Relaxed crystal structures

In2SeS (P3m1), relaxed in rev-vdW-DF2:
{"group": "P3m1", "cell": {"a": 4.058, "c": 9.184}, "sites": [["In", "1a", 0, 0, 0], ["In", "1b", "1/3", "2/3", 0.4309], ["Se", "1a", 0, 0, 0.5686], ["S", "1b", "1/3", "2/3", 0.1674]]}

Rb4SeS (P4/mmm), relaxed in rev-vdW-DF2:
{"group": "P4/mmm", "cell": {"a": 5.556, "c": 7.874}, "sites": [["S", "1a", 0, 0, 0], ["Se", "1d", 0.5, 0.5, 0.5], ["Rb", "4i", 0, 0.5, 0.243]]}

Rb2Li2SeS (P4mm), relaxed in r2SCAN+rVV10:
{"group": "P4mm", "cell": {"a": 4.483, "c": 7.333}, "sites": [["Li", "2c", 0.5, 0, 0], ["S", "1a", 0, 0, 0.1713], ["Rb", "1b", 0.5, 0.5, 0.3316], ["Se", "1b", 0.5, 0.5, 0.8138], ["Rb", "1a", 0, 0, 0.6455]]}

Rb2LiCuSeS (Pmm2), relaxed in rev-vdW-DF2:
{"group": "Pmm2", "cell": {"a": 4.341, "b": 4.378, "c": 7.48}, "sites": [["Li", "1b", 0, 0.5, 0], ["Cu", "1c", 0.5, 0, 0.0013], ["S", "1a", 0, 0, 0.1663], ["Rb", "1d", 0.5, 0.5, 0.3304], ["Se", "1d", 0.5, 0.5, 0.8154], ["Rb", "1a", 0, 0, 0.6458]]}

Rb4Li3CuSe2S2 (P-4m2), relaxed in rev-vdW-DF2:
{"group": "P-4m2", "cell": {"a": 8.855, "c": 7.401}, "sites": [["Cu", "1a", 0, 0, 0], ["Cu", "1b", 0.5, 0.5, 0], ["Li", "2g", 0, 0.5, -0.0025], ["Li", "4h", 0.2405, 0.2405, 0], ["S", "4j", 0.2432, 0, 0.1728], ["Se", "4k", 0.2513, 0.5, 0.1823], ["Rb", "4j", 0.2427, 0, 0.6536], ["Rb", "4k", 0.2442, 0.5, 0.663]]}

Cs4Li3CuSe2S2 (P-4m2), relaxed in rev-vdW-DF2:
{"group": "P-4m2", "cell": {"a": 8.954, "c": 7.921}, "sites": [["Cu", "1a", 0, 0, 0], ["Cu", "1b", 0.5, 0.5, 0], ["Li", "2g", 0, 0.5, -0.0012], ["Li", "4h", 0.2416, 0.2416, 0], ["S", "4j", 0.2432, 0, 0.1552], ["Se", "4k", 0.253, 0.5, 0.1679], ["Cs", "4j", 0.2411, 0, 0.6576], ["Cs", "4k", 0.2422, 0.5, 0.6601]]}

Cs3Li2CuSeS2 (Pmmn), relaxed in rev-vdW-DF2:
{"group": "Pmmn", "origin": 2, "cell": {"a": 13.188, "b": 4.434, "c": 7.962}, "sites": [["Cu", "2b", 0.25, 0.75, -0.0083], ["Li", "4f", 0.4175, 0.25, -0.002], ["Se", "2a", 0.25, 0.25, 0.1716], ["S", "4f", 0.5881, 0.25, 0.1529], ["Cs", "2a", 0.25, 0.25, 0.6611], ["Cs", "4f", 0.5777, 0.25, 0.6594]]}

Rb2Li2Cu2SeS2 (I-4m2), relaxed in rev-vdW-DF2:
{"group": "I-4m2", "cell": {"a": 4.193, "c": 20.828}, "sites": [["Se", "2a", 0, 0, 0], ["Cu", "4f", 0, 0.5, 0.0705], ["Li", "4f", 0, 0.5, 0.9325], ["S", "4e", 0, 0, 0.3687], ["Rb", "4e", 0, 0, 0.1938]]}

Cs3Li2MgPSeS (P21/m), relaxed in rev-vdW-DF2:
{"group": "P2_1/m", "cell": {"a": 13.58, "b": 4.493, "c": 8.137, "beta": 89.99}, "sites": [["Mg", "2e", 0.7436, 0.25, -0.0145], ["Li", "2e", 0.4189, 0.25, 0.0056], ["Li", "2e", 0.0891, 0.25, 0.0062], ["P", "2e", 0.2542, 0.25, 0.1727], ["S", "2e", 0.585, 0.25, 0.1557], ["Se", "2e", 0.9112, 0.25, 0.1676], ["Cs", "2e", 0.2578, 0.25, 0.6499], ["Cs", "2e", 0.5749, 0.25, 0.6537], ["Cs", "2e", 0.9169, 0.25, 0.6488]]}

Rb2Li3CuSeS2 (C2/m), relaxed in rev-vdW-DF2:
{"group": "C2/m", "cell": {"a": 21.112, "b": 4.285, "c": 8.462, "beta": 101.59}, "sites": [["Se", "2a", 0, 0, 0], ["Se", "2c", 0, 0, 0.5], ["Cu", "4i", 0.5703, 0, 0.0352], ["Li", "4i", 0.5687, 0, 0.5343], ["Li", "4i", 0.0697, 0, 0.2786], ["Li", "4i", 0.0692, 0, 0.7907], ["S", "4i", 0.6338, 0, 0.3118], ["S", "4i", 0.6329, 0, 0.8215], ["Rb", "4i", 0.1954, 0, 0.0968], ["Rb", "4i", 0.1934, 0, 0.5978]]}

Ba2HfSe2S2 (I4/mmm), relaxed in rev-vdW-DF2:
{"group": "I4/mmm", "cell": {"a": 4.94, "c": 16.329}, "sites": [["Hf", "2a", 0, 0, 0], ["S", "4c", 0, 0.5, 0], ["Se", "4e", 0, 0, 0.165], ["Ba", "4e", 0, 0, 0.3617]]}

Cs3Li2CuSeS2 (Pmma), relaxed in rev-vdW-DF2:
{"group": "Pmma", "cell": {"a": 6.64, "b": 10.515, "c": 7.408}, "sites": [["Li", "4g", 0, 0.1591, 0], ["Se", "2e", 0.25, 0, 0.166], ["S", "4k", 0.25, 0.2947, 0.8197], ["Cu", "2f", 0.25, 0.5, 0.8291], ["Cs", "2e", 0.25, 0, 0.6479], ["Cs", "4k", 0.25, 0.3232, 0.3192]]}

Cs3Li2CuSeS2 (P21/m), relaxed in rev-vdW-DF2:
{"group": "P2_1/m", "cell": {"a": 7.788, "b": 6.591, "c": 10.091, "beta": 101.27}, "sites": [["Cs", "2e", 0.0947, 0.25, 0.1644], ["Cs", "2e", 0.2632, 0.25, 0.8418], ["Cs", "2e", 0.8522, 0.25, 0.5022], ["Li", "4f", 0.4586, -0.0038, 0.3336], ["Cu", "2e", 0.6724, 0.25, 0.0015], ["Se", "2e", 0.3329, 0.25, 0.4998], ["S", "2e", 0.5913, 0.25, 0.1939], ["S", "2e", 0.7607, 0.25, 0.8126]]}

Cs3Li2MgPSeS (P4/nmm), relaxed in rev-vdW-DF2:
{"group": "P4/nmm", "origin": 2, "cell": {"a": 4.526, "c": 24.074}, "sites": [["Mg", "2a", 0.75, 0.25, 0], ["P", "2c", 0.25, 0.25, 0.0573], ["Cs", "2c", 0.25, 0.25, 0.8759], ["Cs", "2c", 0.25, 0.25, 0.2254], ["Se", "2c", 0.25, 0.25, 0.7146], ["Li", "4f", 0.75, 0.25, 0.3417], ["S", "2c", 0.25, 0.25, 0.3932], ["Cs", "2c", 0.25, 0.25, 0.5497]]}

Cs3Li2MgPSeS (Pmn21), relaxed in rev-vdW-DF2:
{"group": "Pmn2_1", "cell": {"a": 4.489, "b": 8.134, "c": 13.601}, "sites": [["Cs", "2a", 0, 0.1457, 0], ["Cs", "2a", 0, 0.1565, 0.3419], ["Cs", "2a", 0, 0.1488, 0.6631], ["Li", "2a", 0, 0.5053, 0.8349], ["Li", "2a", 0, 0.5043, 0.5057], ["Mg", "2a", 0, 0.4864, 0.165], ["P", "2a", 0, 0.6716, 0.6694], ["S", "2a", 0, 0.654, 0.0054], ["Se", "2a", 0, 0.6706, 0.3314]]}

Cs3Li2ZnPSeS (Pmn21), no spin, relaxed in rev-vdW-DF2:
{"group": "Pmn2_1", "cell": {"a": 4.25, "b": 7.814, "c": 15.961}, "sites": [["Cs", "2a", 0, 0.0422, 0], ["Cs", "2a", 0, 0.2287, 0.3235], ["Cs", "2a", 0, 0.2237, 0.6797], ["Li", "2a", 0, 0.4104, 0.8876], ["Li", "2a", 0, 0.5479, 0.5025], ["Zn", "2a", 0, 0.4027, 0.1142], ["P", "2a", 0, 0.712, 0.6496], ["S", "2a", 0, 0.6107, 0.0017], ["Se", "2a", 0, 0.7341, 0.3584]]}
